Relaxed point defects in Pr5As2O10Cl (C2/m)

Each is one defect in a periodic cell, named by the atoms that it adds and removes. Nearby atoms may have rearranged, and its site needn't be the most stable one. Unless it was free, the lattice is the bulk crystal's, which may come from another functional.

O in place of one Pr atom (As8Cl4O41Pr19, charge -5), loosely relaxed in r2SCAN:
72
Lattice="4.1287 -5.7384 -8.1793 4.1287 5.7384 -8.1793 8.4781 0 8.1473" pbc="T T T"
As 9.207 0.006 -13.23
O 10.914 -0.012 -13.031
Cl 6.201 0.077 -11.765
Pr 11.738 0.003 -10.694
Pr 5.357 -2.732 -10.559
O 9.609 -1.512 -10.264
O 9.558 1.57 -10.306
Pr 7.858 0.03 -9.253
O 5.944 4.391 -8.963
O 6.091 -4.228 -8.87
O 12.161 -1.43 -8.885
O 5.973 1.531 -8.865
O 12.076 1.455 -8.862
O 6.016 -1.402 -8.771
O 8.574 1.424 -7.564
O 8.627 -1.404 -7.546
Pr 12.949 0.035 -7.266
Pr 6.753 3.024 -7.166
Pr 6.804 -2.927 -7.087
O 4.832 4.406 -6.26
O 4.841 -4.365 -6.239
O 4.762 -1.339 -6.221
O 4.977 1.303 -6.173
O 11.172 1.501 -6.19
O 11.184 -1.457 -6.139
Pr 9.234 0.024 -5.862
As 11.668 -2.836 -5.069
O 6.981 -0.479 -5.128
As 5.254 -0.082 -5.065
As 11.584 2.868 -5.089
O 13.417 -2.517 -4.928
O 13.346 2.647 -4.91
Cl 8.008 2.301 -4.547
Cl 8.454 -3.032 -3.844
O 9.757 -0.012 -3.367
As 5.179 -2.845 -3.283
O 3.408 -2.698 -3.316
As 11.523 0.088 -3.283
O 3.443 2.759 -3.334
As 5.202 2.913 -3.276
O 9.477 4.328 -3.318
Pr 7.511 -0.025 -2.571
Pr 13.796 2.9 -2.456
O 5.574 -1.504 -2.163
O 5.593 1.546 -2.164
O 11.908 4.392 -2.159
O 11.838 -1.202 -2.1
O 11.782 1.427 -2.105
O 9.943 -5.296 -1.817
O 12.103 -3.965 -1.836
Pr 10.049 -2.971 -1.204
Pr 9.957 3.006 -1.208
Pr 3.773 0.065 -1.075
O 8.156 -1.382 -0.877
O 8.2 1.436 -0.929
Pr 12.541 -5.579 -0.246
Pr 12.602 0.033 -0.076
Pr 6.275 -2.77 -0.038
Pr 6.286 2.812 -0.025
O 4.396 -1.473 0.436
O 4.458 1.523 0.52
O 10.757 -1.453 0.563
O 10.79 1.485 0.586
O 10.701 4.308 0.603
O 10.652 -4.269 0.732
Pr 8.897 0.005 0.86
O 7.436 -1.656 1.83
O 7.531 1.734 1.809
Pr 11.366 -2.823 2.31
Pr 11.419 2.875 2.271
Cl 10.325 0.033 3.654
As 6.698 -0.274 5.002

O in place of one Pr atom (As8Cl4O41Pr19, charge +2, atomic moments summing to 0.9 μB), loosely relaxed in r2SCAN:
72
Lattice="4.1287 -5.7384 -8.1793 4.1287 5.7384 -8.1793 8.4781 0 8.1473" pbc="T T T"
As 9.221 0.007 -13.424
O 10.701 -0.033 -12.746
Cl 7.289 0.046 -12.246
Pr 11.631 0.037 -10.532
Pr 5.326 2.823 -10.533
O 9.584 -1.53 -10.203
O 9.563 1.564 -10.206
Pr 7.904 0.003 -9.144
O 6.029 -4.283 -8.873
O 5.991 -1.445 -8.879
O 12.184 -1.406 -8.762
O 5.999 1.424 -8.822
O 12.237 1.441 -8.774
O 6.078 4.274 -8.806
O 8.577 1.513 -7.457
O 8.551 -1.498 -7.436
Pr 6.652 -2.767 -7.122
Pr 13.015 0.004 -7.069
Pr 6.685 2.783 -7.059
O 4.839 -4.355 -6.183
O 4.855 -1.345 -6.191
O 4.803 4.378 -6.185
O 11.139 -1.427 -6.101
O 4.905 1.329 -6.143
O 11.179 1.469 -6.095
Pr 9.253 0.039 -5.723
As 11.623 -2.772 -5.014
O 6.962 -0.144 -5.01
As 5.214 -0.035 -5.009
As 11.631 2.825 -5.003
O 13.394 -2.378 -4.892
O 13.395 2.441 -4.829
Cl 8.251 2.696 -4.181
Cl 8.373 -3.05 -3.765
O 9.782 -0.036 -3.308
O 3.403 -2.548 -3.181
As 11.54 -0.001 -3.211
O 3.375 2.685 -3.207
As 5.174 -2.795 -3.132
As 5.148 2.84 -3.142
Pr 7.502 0.018 -2.475
O 9.757 5.382 -2.497
Pr 13.739 -2.856 -2.431
O 11.854 -4.41 -2.128
O 11.818 1.346 -2.052
O 12.069 4.392 -2.131
O 11.835 -1.332 -2.028
O 5.517 -1.497 -1.936
O 5.466 1.528 -1.949
Pr 3.508 -0.026 -1.627
Pr 9.987 2.993 -1.209
Pr 9.995 -2.878 -1.139
O 8.18 1.479 -0.852
O 8.168 -1.391 -0.81
Pr 12.535 0.017 -0.055
Pr 6.441 -2.848 0.04
Pr 6.411 2.88 0.032
O 10.72 -1.437 0.635
O 10.739 1.487 0.602
O 10.762 4.305 0.614
O 10.772 -4.276 0.656
O 4.454 -1.11 0.689
O 4.41 1.114 0.667
Pr 8.852 0.046 0.942
O 4.691 0.015 1.434
O 7.52 -1.722 1.896
O 7.475 1.759 1.898
Pr 11.307 -2.78 2.335
Pr 11.317 2.806 2.318
Cl 10.33 0.077 3.901
As 7.185 -0.067 4.975
Pr 8.399 0.005 7.983

O in place of one Pr atom (As8Cl4O41Pr19, charge -2, atomic moments summing to 0.9 μB), loosely relaxed in r2SCAN:
72
Lattice="4.1287 -5.7384 -8.1793 4.1287 5.7384 -8.1793 8.4781 0 8.1473" pbc="T T T"
As 9.215 0.029 -13.171
O 10.922 -0.036 -13.033
Cl 6.237 -0.047 -11.704
Pr 11.612 0.008 -10.695
Pr 5.385 2.843 -10.544
O 9.55 -1.501 -10.22
O 9.625 1.567 -10.224
Pr 7.846 0.059 -9.162
O 5.88 -4.235 -8.913
O 12.24 1.434 -8.872
O 6.107 4.355 -8.853
O 5.994 -1.438 -8.802
O 12.148 -1.394 -8.846
O 5.976 1.515 -8.761
O 8.569 1.552 -7.463
O 8.566 -1.363 -7.436
Pr 12.968 -0.006 -7.168
Pr 6.741 -2.918 -7.108
Pr 6.676 2.997 -7.045
O 8.806 4.051 -6.349
O 4.847 -4.351 -6.186
O 4.787 4.431 -6.217
O 11.148 -1.446 -6.128
O 4.865 -1.288 -6.149
O 4.924 1.386 -6.122
O 11.202 1.493 -6.138
Pr 9.238 0.069 -5.784
As 11.653 2.877 -5.053
As 11.59 -2.824 -5.049
As 5.224 0.017 -4.987
O 6.99 -0.037 -4.973
O 13.363 -2.577 -4.937
O 13.393 2.553 -4.835
Cl 8.407 -2.966 -3.785
Cl 8.299 2.738 -3.773
O 3.442 -2.772 -3.287
O 9.767 -0.016 -3.314
As 5.21 -2.809 -3.181
As 11.53 0.035 -3.23
O 3.398 2.616 -3.167
As 5.159 2.924 -3.227
Pr 7.528 0.037 -2.476
O 9.773 5.458 -2.508
Pr 13.761 -2.754 -2.445
O 5.637 1.575 -2.159
O 11.86 -4.369 -2.128
O 11.814 1.377 -2.066
O 12.068 4.404 -2.089
O 5.487 -1.491 -1.986
O 11.824 -1.293 -2.042
Pr 3.652 0.246 -1.317
Pr 9.955 3.014 -1.2
Pr 10.007 -2.884 -1.142
O 8.204 -1.387 -0.816
O 8.199 1.459 -0.8
Pr 12.587 -5.706 -0.074
Pr 6.438 -2.839 -0.01
Pr 12.598 0.035 -0.03
Pr 6.275 2.829 0.013
O 4.338 1.538 0.347
O 10.721 -4.277 0.645
O 10.774 -1.446 0.609
O 4.633 -1.17 0.583
O 10.793 1.527 0.608
O 10.699 4.319 0.619
Pr 8.908 0.068 0.951
O 7.615 -1.719 1.82
O 7.39 1.707 1.874
Pr 11.388 -2.823 2.331
Pr 11.381 2.88 2.329
Cl 10.386 -0.005 3.776
As 7.236 -0.044 5.015

O in place of one Pr atom (As8Cl4O41Pr19, charge -4, atomic moments summing to 0.9 μB), loosely relaxed in r2SCAN:
72
Lattice="4.1287 -5.7384 -8.1793 4.1287 5.7384 -8.1793 8.4781 0 8.1473" pbc="T T T"
As 9.204 0.008 -13.231
O 10.911 -0.014 -13.047
Cl 6.19 0.057 -11.76
Pr 11.715 0.021 -10.708
Pr 5.363 -2.726 -10.582
O 9.639 -1.493 -10.271
O 9.583 1.563 -10.299
Pr 7.858 0.028 -9.241
O 5.938 4.37 -8.951
O 6.022 -4.243 -8.915
O 12.197 -1.388 -8.896
O 12.16 1.454 -8.901
O 6.011 -1.423 -8.799
O 5.983 1.51 -8.837
O 8.575 1.423 -7.55
O 8.597 -1.411 -7.532
Pr 12.946 0.033 -7.228
Pr 6.763 3.022 -7.151
Pr 6.775 -2.942 -7.117
O 4.828 -4.375 -6.251
O 4.818 4.41 -6.263
O 4.772 -1.34 -6.218
O 4.957 1.311 -6.156
O 11.17 1.483 -6.205
O 11.166 -1.459 -6.147
Pr 9.219 0.019 -5.849
As 11.648 -2.825 -5.067
O 6.962 -0.416 -5.088
As 11.587 2.842 -5.099
As 5.225 -0.077 -5.047
O 13.403 -2.519 -4.947
O 13.343 2.617 -4.91
Cl 8.067 2.351 -4.507
Cl 8.44 -3.022 -3.834
As 5.191 -2.855 -3.289
O 3.417 -2.722 -3.314
O 9.752 -0.036 -3.335
As 11.516 0.061 -3.27
O 3.431 2.816 -3.31
As 5.2 2.934 -3.284
O 9.469 4.428 -3.246
Pr 7.494 -0.005 -2.559
Pr 13.818 2.854 -2.444
O 5.573 -1.508 -2.173
O 5.581 1.564 -2.183
O 11.932 4.336 -2.188
O 11.846 -1.234 -2.086
O 11.788 1.397 -2.097
O 10.238 -5.159 -1.945
O 12.048 -4.025 -1.87
Pr 9.995 -2.874 -1.155
Pr 9.959 2.973 -1.201
Pr 3.754 0.046 -1.11
O 8.136 -1.358 -0.85
O 8.182 1.453 -0.906
Pr 12.536 -5.651 -0.206
Pr 12.608 0.033 -0.063
Pr 6.267 -2.778 -0.042
Pr 6.278 2.824 -0.026
O 4.401 -1.472 0.415
O 4.425 1.525 0.465
O 10.739 -1.429 0.595
O 10.776 1.486 0.591
O 10.705 4.308 0.59
O 10.651 -4.266 0.71
Pr 8.867 0.031 0.897
O 7.433 -1.676 1.831
O 7.473 1.727 1.834
Pr 11.37 -2.829 2.308
Pr 11.42 2.868 2.276
Cl 10.306 0.048 3.704
As 6.821 -0.371 4.88

O in place of one As atom (As7Cl4O41Pr20, charge +1), loosely relaxed in r2SCAN:
72
Lattice="4.1287 -5.7384 -8.1793 4.1287 5.7384 -8.1793 8.4781 0 8.1473" pbc="T T T"
O 9.703 -0.412 -13.307
Cl 6.376 0.077 -12.11
Pr 11.582 -0.004 -10.605
Pr 5.326 2.869 -10.493
O 9.609 1.534 -10.307
O 9.654 -1.519 -10.246
Pr 7.824 -0.007 -9.284
O 6.035 -4.303 -8.97
O 5.97 -1.453 -8.886
O 12.282 -1.403 -8.908
O 12.252 1.403 -8.914
O 5.987 1.457 -8.82
O 5.968 4.292 -8.751
Pr 10.401 -2.873 -8.205
Pr 4.13 0.007 -8.178
Pr 4.156 -5.613 -8.047
O 8.575 -1.406 -7.525
O 8.601 1.416 -7.524
Pr 6.66 -2.891 -7.14
Pr 13.011 -0.017 -7.145
Pr 6.776 2.863 -7.067
O 4.777 -4.087 -6.391
O 11.167 -1.54 -6.192
O 4.92 -1.24 -6.158
O 11.209 1.538 -6.154
O 4.902 1.409 -6.129
O 4.936 4.453 -6.029
Pr 2.99 -2.857 -5.753
Pr 9.218 -0.021 -5.818
Pr 2.898 2.874 -5.732
As 11.568 2.884 -5.078
As 11.506 -2.849 -5.012
O 13.272 -2.767 -4.98
As 5.239 0.061 -4.995
O 6.918 4.956 -5.017
O 7.013 0.073 -4.918
O 13.286 2.857 -4.865
Cl 8.174 -3.252 -4.354
Cl 8.704 2.839 -4.141
O 9.718 -0.175 -3.286
O 3.451 2.862 -3.254
As 5.145 -2.828 -3.246
O 3.388 -2.668 -3.155
As 11.489 -0.038 -3.224
As 5.216 2.868 -3.216
Pr 13.815 -2.852 -2.455
Pr 7.51 0.027 -2.4
O 5.598 -1.528 -2.075
O 11.767 1.336 -2.091
O 11.822 -4.413 -2.034
O 11.847 -1.341 -2.047
O 5.535 1.54 -2.038
O 11.835 4.389 -2.042
Pr 10.015 -2.854 -1.077
Pr 3.72 -0.034 -1.112
Pr 10.04 2.905 -1.072
O 8.169 -1.405 -0.7
O 8.186 1.439 -0.714
Pr 6.292 -2.869 -0.098
O 10.637 -4.253 0.683
O 4.493 -1.422 0.65
O 10.75 -1.443 0.657
O 4.428 1.373 0.665
O 10.755 1.488 0.663
O 10.781 4.315 0.705
Pr 8.924 0.032 1.042
O 7.102 -1.527 1.995
O 7.082 1.521 2.022
Pr 5.135 0.005 2.348
Cl 10.48 0.1 3.876
O 5.592 -0.016 4.931
As 7.352 -0.019 5.019

O in place of one As atom (As7Cl4O41Pr20, charge +3), loosely relaxed in r2SCAN:
72
Lattice="4.1287 -5.7384 -8.1793 4.1287 5.7384 -8.1793 8.4781 0 8.1473" pbc="T T T"
O 9.614 -0.271 -13.274
Cl 6.36 -0.159 -12.194
Pr 11.68 -0.059 -10.601
O 9.693 -1.595 -10.373
O 9.7 1.464 -10.362
Pr 7.809 -0.05 -9.337
O 6.007 -4.277 -8.884
O 12.3 -1.424 -8.873
O 6.013 1.449 -8.901
O 12.285 1.393 -8.933
O 5.945 -1.441 -8.806
O 5.954 4.295 -8.773
Pr 4.149 -5.62 -8.031
O 8.601 -1.416 -7.573
O 8.619 1.39 -7.615
Pr 6.82 2.834 -7.162
Pr 6.69 -2.88 -7.086
Pr 13.016 0.005 -7.128
O 4.793 -4.095 -6.278
O 4.878 1.462 -6.241
O 11.197 1.528 -6.226
O 11.195 -1.556 -6.145
O 4.896 -1.211 -5.946
Pr 9.254 -0.009 -5.863
O 5.059 4.381 -5.851
As 11.465 -2.906 -4.993
As 5.282 0.238 -5.041
O 7.02 0.193 -4.962
As 11.531 2.821 -5.043
O 6.84 5.471 -5.007
O 13.229 -2.95 -4.905
O 13.274 2.795 -4.894
Cl 8.085 -2.945 -4.192
Cl 8.416 3 -4.196
Cl 2.172 -0.073 -4.076
O 3.423 -2.944 -3.282
O 9.754 -0.022 -3.343
As 5.147 -2.957 -3.245
As 11.519 0.047 -3.236
O 3.429 2.736 -3.174
As 5.162 2.727 -3.172
Pr 13.771 -2.843 -2.405
Pr 7.578 0.01 -2.43
Pr 13.774 2.902 -2.386
O 5.561 -1.552 -2.283
O 11.828 -1.308 -2.105
O 11.804 4.409 -2.05
O 11.846 -4.4 -1.999
O 11.799 1.357 -2.029
O 5.586 1.474 -1.994
Pr 10.023 -2.863 -1.114
Pr 3.669 0.024 -1.1
Pr 10.05 2.886 -1.039
O 8.152 -1.415 -0.72
O 8.202 1.409 -0.712
Pr 6.34 -2.891 -0.073
Pr 12.576 0.03 -0.047
Pr 6.312 2.85 0.002
O 4.514 -1.419 0.575
O 10.757 -1.43 0.619
O 10.664 -4.256 0.654
O 4.415 1.392 0.694
O 10.723 1.484 0.723
O 10.801 4.313 0.738
Pr 8.902 0.007 1.058
O 7.1 -1.554 2.025
O 7.043 1.497 2.007
Pr 5.145 -0.041 2.332
Pr 11.388 -2.839 2.36
Pr 11.311 2.889 2.446
O 5.641 0.084 4.857
As 7.402 0.025 5.01

O in place of one As atom (As7Cl4O41Pr20, charge -1), loosely relaxed in r2SCAN:
72
Lattice="4.1287 -5.7384 -8.1793 4.1287 5.7384 -8.1793 8.4781 0 8.1473" pbc="T T T"
O 10.067 -0.277 -13.717
Cl 6.382 0.05 -12.064
Pr 11.562 -0.062 -10.663
O 9.587 1.523 -10.295
O 9.609 -1.514 -10.236
Pr 7.813 0.019 -9.242
O 6.05 -4.299 -8.979
O 12.242 1.416 -8.992
O 5.974 -1.435 -8.861
O 12.249 -1.389 -8.888
O 5.965 1.491 -8.842
O 5.969 4.319 -8.81
Pr 10.391 -2.857 -8.178
Pr 4.128 0.038 -8.148
Pr 4.146 -5.586 -8.02
O 8.587 -1.376 -7.491
O 8.563 1.45 -7.483
Pr 12.967 0.056 -7.167
Pr 6.628 -2.897 -7.121
Pr 6.739 2.951 -7.077
O 4.696 -3.967 -6.509
O 11.179 -1.526 -6.158
O 11.193 1.549 -6.201
O 4.915 -1.191 -6.132
O 4.933 1.444 -6.129
O 4.956 4.454 -6.02
Pr 2.954 -2.793 -5.774
Pr 9.231 0.015 -5.793
Pr 2.939 2.933 -5.714
As 11.517 -2.849 -4.992
O 13.288 -2.791 -4.952
As 5.253 0.102 -4.963
As 11.522 2.874 -5.011
O 7.101 4.768 -4.972
O 7.03 0.026 -4.913
O 13.273 2.84 -4.921
Cl 8.169 -3.301 -4.363
Cl 8.504 2.632 -3.719
O 9.724 -0.289 -3.259
As 5.14 -2.845 -3.248
O 3.38 -2.673 -3.161
As 11.484 -0.043 -3.2
O 3.432 2.822 -3.234
As 5.201 2.864 -3.205
Pr 13.807 -2.848 -2.431
Pr 7.519 0.066 -2.387
Pr 13.767 2.89 -2.389
O 5.607 -1.532 -2.097
O 11.795 -4.397 -2.02
O 11.881 -1.34 -2.03
O 11.73 1.321 -2.046
O 5.538 1.555 -1.997
O 11.817 4.398 -2.021
Pr 10.009 -2.842 -1.091
Pr 3.723 -0.012 -1.135
Pr 10.017 2.923 -1.046
O 8.16 -1.395 -0.698
O 8.174 1.432 -0.634
Pr 6.312 -2.871 -0.075
O 4.496 -1.407 0.601
O 10.747 -1.402 0.624
O 10.581 -4.223 0.667
O 4.427 1.382 0.67
O 10.764 1.524 0.707
O 10.748 4.352 0.742
Pr 8.915 0.019 1.077
O 7.089 -1.522 1.989
O 7.083 1.549 2.03
Pr 5.143 -0.025 2.339
Cl 10.509 0.071 3.863
O 5.58 -0.07 4.922
As 7.352 -0.011 5.005

O in place of one As atom (As7Cl4O41Pr20, charge -3), loosely relaxed in r2SCAN:
72
Lattice="4.1287 -5.7384 -8.1793 4.1287 5.7384 -8.1793 8.4781 0 8.1473" pbc="T T T"
Pr 8.248 -0.031 -16.147
Cl 6.39 -0.02 -11.968
Pr 11.475 -0.002 -10.792
Pr 5.353 2.855 -10.549
O 9.514 -1.523 -10.253
O 9.532 1.499 -10.265
Pr 7.777 -0.041 -9.166
O 12.185 -1.444 -9.034
O 12.183 1.408 -9
O 6.043 -4.348 -8.921
O 6.05 4.312 -8.931
O 5.936 -1.502 -8.811
O 5.976 1.47 -8.793
Pr 10.377 -2.872 -8.213
Pr 10.381 2.835 -8.208
Pr 4.128 -0.027 -8.14
O 8.572 1.373 -7.471
O 8.541 -1.449 -7.417
Pr 12.888 -0.036 -7.272
Pr 6.626 -3.079 -6.987
Pr 6.618 2.974 -7.032
O 4.682 4.065 -6.456
O 4.685 -4.154 -6.433
O 11.163 -1.539 -6.181
O 11.18 1.502 -6.188
O 4.907 -1.342 -6.117
O 4.875 1.273 -6.115
Pr 2.943 -2.916 -5.796
Pr 9.193 0.009 -5.741
As 11.517 -2.865 -5.002
As 11.525 2.81 -4.992
O 7.049 5.331 -5.001
O 7.344 -4.672 -4.863
O 13.27 -2.778 -4.914
As 5.202 -0.032 -4.946
O 6.972 0.004 -4.897
O 13.278 2.744 -4.899
Cl 8.34 2.807 -4.273
Cl 8.533 -2.44 -3.779
O 3.425 -2.741 -3.278
O 3.383 2.711 -3.257
As 5.141 2.878 -3.253
As 5.187 -2.884 -3.247
As 11.5 0.051 -3.186
O 9.754 0.293 -3.147
Pr 13.788 -2.878 -2.382
Pr 7.5 -0.005 -2.401
O 5.565 -1.569 -2.055
O 11.77 -1.324 -2.054
O 5.565 1.555 -2.095
O 11.828 4.377 -2.053
O 11.804 -4.397 -2.027
O 11.926 1.344 -2.023
Pr 9.969 -2.91 -1.089
Pr 3.751 -0.019 -1.138
Pr 9.978 2.86 -1.149
O 8.134 -1.407 -0.659
O 8.13 1.415 -0.684
O 10.734 -1.478 0.634
O 4.455 -1.441 0.624
O 4.487 1.358 0.608
O 10.726 1.434 0.591
O 10.543 4.247 0.62
O 10.548 -4.325 0.663
Pr 8.894 -0.008 1.049
O 7.124 -1.585 2.018
O 7.106 1.542 1.995
Pr 11.405 2.852 2.333
Pr 5.115 -0.059 2.367
Cl 10.448 -0.013 3.809
O 5.571 -0.031 4.96
As 7.342 -0.005 5.008

O in place of one As atom (As7Cl4O41Pr20, charge -5), loosely relaxed in r2SCAN:
72
Lattice="4.1287 -5.7384 -8.1793 4.1287 5.7384 -8.1793 8.4781 0 8.1473" pbc="T T T"
Pr 8.27 0.006 -16.283
Cl 6.381 -0.15 -11.876
Pr 11.49 0.07 -10.825
Pr 5.423 -2.814 -10.537
O 9.601 -1.512 -10.381
Pr 5.339 2.937 -10.45
O 9.527 1.489 -10.221
Pr 7.83 -0.047 -9.18
O 12.259 -1.389 -9.004
O 12.145 1.495 -9.012
O 6.071 -4.287 -8.881
O 6.055 1.435 -8.868
O 5.962 -1.483 -8.742
Pr 10.343 2.905 -8.178
Pr 4.171 0.059 -8.103
O 4.328 3.415 -7.704
O 8.627 -1.42 -7.473
O 8.528 1.442 -7.449
O 14.603 -1.317 -7.335
Pr 12.839 0.076 -7.276
Pr 6.548 3.004 -7.09
Pr 6.624 -3.078 -6.912
O 4.673 -4.222 -6.44
O 11.121 1.536 -6.17
O 11.233 -1.486 -6.123
O 4.934 1.246 -6.092
O 4.921 -1.345 -6.035
Pr 2.946 -2.909 -5.836
Pr 9.195 -0.003 -5.776
Pr 3.024 2.966 -5.813
As 11.566 -2.86 -5.009
As 11.555 2.817 -4.969
O 5.111 3.921 -5.018
O 7.329 -5.155 -4.852
O 13.314 -2.86 -4.882
As 5.244 -0.006 -4.883
O 7.02 0.041 -4.868
O 13.306 2.639 -4.915
Cl 8.388 3.164 -4.252
Cl 8.495 -2.483 -3.841
As 5.247 2.971 -3.525
O 3.405 -2.871 -3.332
O 9.812 0.246 -3.289
O 3.471 2.654 -3.271
As 5.163 -2.928 -3.236
As 11.564 0.115 -3.194
O 9.755 -5.49 -3.131
Pr 7.547 0.017 -2.362
O 5.524 -1.62 -2.057
O 11.826 -1.278 -2.088
O 11.814 4.496 -2.109
O 11.947 -4.327 -2.013
O 11.874 1.384 -1.955
O 5.815 1.237 -1.651
Pr 9.977 -2.869 -1.155
Pr 3.881 0.122 -1.074
O 2.115 -1.344 -0.851
Pr 10.142 2.962 -0.929
O 8.38 1.454 -0.697
O 8.152 -1.399 -0.641
Pr 6.328 2.839 -0.128
O 10.57 -4.272 0.563
O 10.781 -1.455 0.593
O 4.469 -1.357 0.718
O 10.747 1.42 0.761
O 4.455 1.498 0.756
Pr 8.932 0.018 1.07
O 7.15 1.584 1.948
O 7.184 -1.576 2.06
Pr 5.118 0.075 2.435
Cl 10.439 -0.155 3.808
As 7.37 0.135 4.973

O in place of one As atom (As7Cl4O41Pr20, charge +2, atomic moments summing to 0.9 μB), loosely relaxed in r2SCAN:
72
Lattice="4.1287 -5.7384 -8.1793 4.1287 5.7384 -8.1793 8.4781 0 8.1473" pbc="T T T"
O 9.637 -0.36 -13.254
Cl 6.384 -0.148 -12.2
Pr 11.678 -0.072 -10.578
O 9.679 1.451 -10.359
O 9.689 -1.601 -10.345
Pr 7.807 -0.059 -9.324
O 6.031 -4.283 -8.919
O 12.277 1.402 -8.928
O 6.01 1.453 -8.931
O 5.944 -1.439 -8.835
O 12.294 -1.418 -8.844
O 5.967 4.298 -8.802
Pr 4.146 -5.58 -8.03
O 8.611 -1.411 -7.571
O 8.618 1.398 -7.61
Pr 6.805 2.83 -7.193
Pr 6.661 -2.88 -7.102
Pr 13.012 0.026 -7.11
O 4.781 -4.05 -6.343
O 4.904 1.491 -6.233
O 11.19 1.533 -6.21
O 11.192 -1.566 -6.14
O 4.883 -1.166 -6.011
Pr 9.263 -0.012 -5.872
O 5.058 4.395 -5.95
Pr 2.93 -2.822 -5.799
As 5.293 0.24 -5.051
As 11.48 -2.912 -4.989
O 7.032 0.14 -4.975
As 11.513 2.847 -5.011
O 6.857 5.39 -5.006
O 13.245 -2.933 -4.928
O 13.268 2.801 -4.912
Cl 8.038 -3.023 -4.23
Cl 2.192 -0.062 -4.101
Cl 8.298 2.92 -3.968
O 3.426 -2.9 -3.277
O 9.757 -0.07 -3.345
As 5.142 -2.939 -3.193
As 11.527 0.019 -3.248
O 3.444 2.762 -3.21
As 5.177 2.719 -3.145
Pr 13.778 -2.854 -2.416
Pr 7.59 0.032 -2.424
Pr 13.751 2.917 -2.41
O 5.58 -1.562 -2.214
O 11.841 -1.316 -2.088
O 11.792 1.357 -2.055
O 11.833 -4.389 -1.996
O 5.567 1.466 -1.966
O 11.806 4.424 -2.044
Pr 10.022 -2.858 -1.121
Pr 3.684 0.015 -1.086
Pr 10.054 2.904 -1.032
O 8.162 -1.407 -0.734
O 8.205 1.42 -0.71
Pr 12.577 0.037 -0.061
Pr 6.36 -2.878 -0.032
Pr 6.307 2.846 0.015
O 4.505 -1.425 0.614
O 10.759 -1.426 0.608
O 10.641 -4.243 0.655
O 4.407 1.39 0.71
O 10.739 1.488 0.711
O 10.796 4.332 0.737
Pr 8.91 0.006 1.041
O 7.098 -1.539 1.995
O 7.055 1.501 1.997
Pr 5.167 -0.023 2.338
Pr 11.325 2.9 2.422
O 5.619 0.044 4.882
As 7.4 0.031 4.996

O in place of one As atom (As7Cl4O41Pr20, charge -2, atomic moments summing to 0.9 μB), loosely relaxed in r2SCAN:
72
Lattice="4.1287 -5.7384 -8.1793 4.1287 5.7384 -8.1793 8.4781 0 8.1473" pbc="T T T"
Pr 8.272 -0.009 -16.152
Cl 6.407 -0.024 -12.067
Pr 11.512 -0.008 -10.635
O 9.563 -1.531 -10.245
O 9.574 1.508 -10.25
Pr 7.792 -0.012 -9.219
O 6.041 -4.327 -8.959
O 5.94 -1.481 -8.868
O 12.206 -1.43 -8.941
O 12.197 1.39 -8.922
O 6.04 4.314 -8.94
O 5.962 1.471 -8.847
Pr 10.387 -2.875 -8.204
Pr 4.121 -0.012 -8.163
Pr 10.392 2.844 -8.197
O 8.548 -1.43 -7.479
O 8.565 1.398 -7.495
Pr 12.931 -0.023 -7.163
Pr 6.615 -2.984 -7.107
Pr 6.625 2.95 -7.086
O 4.744 -4.139 -6.434
O 4.744 4.115 -6.42
O 11.141 -1.55 -6.16
O 11.161 1.523 -6.166
O 4.922 -1.315 -6.14
O 4.901 1.292 -6.139
Pr 2.974 -2.909 -5.794
Pr 9.187 0.005 -5.792
Pr 2.969 2.878 -5.795
As 11.513 -2.879 -5.001
O 13.268 -2.792 -4.954
As 5.218 -0.011 -4.963
As 11.523 2.837 -4.988
O 6.923 5.225 -4.983
O 7.077 -4.889 -4.882
O 6.99 0.012 -4.898
O 13.277 2.771 -4.931
Cl 8.362 2.856 -4.179
Cl 8.454 -2.622 -3.82
O 3.421 -2.764 -3.251
As 5.185 -2.879 -3.235
As 11.505 0.025 -3.209
O 9.746 0.154 -3.233
O 3.404 2.73 -3.243
As 5.165 2.861 -3.235
Pr 13.779 -2.887 -2.427
Pr 7.512 -0.021 -2.398
Pr 13.798 2.883 -2.421
O 11.785 -1.334 -2.066
O 5.565 1.539 -2.061
O 11.788 4.393 -2.057
O 11.786 -4.391 -2.034
O 5.558 -1.562 -2.047
O 11.868 1.342 -2.044
Pr 9.982 -2.903 -1.07
Pr 3.735 -0.011 -1.122
Pr 9.994 2.87 -1.099
O 8.143 -1.417 -0.663
O 8.149 1.408 -0.691
O 10.751 -1.467 0.64
O 10.745 1.445 0.622
O 10.585 -4.316 0.677
O 4.467 -1.416 0.658
O 4.466 1.376 0.662
O 10.597 4.273 0.653
Pr 8.914 -0.008 1.052
O 7.092 -1.552 2.018
O 7.081 1.521 1.993
Pr 5.159 -0.037 2.342
Cl 10.442 -0.013 3.876
O 5.529 0.011 4.933
As 7.316 0.009 5.003
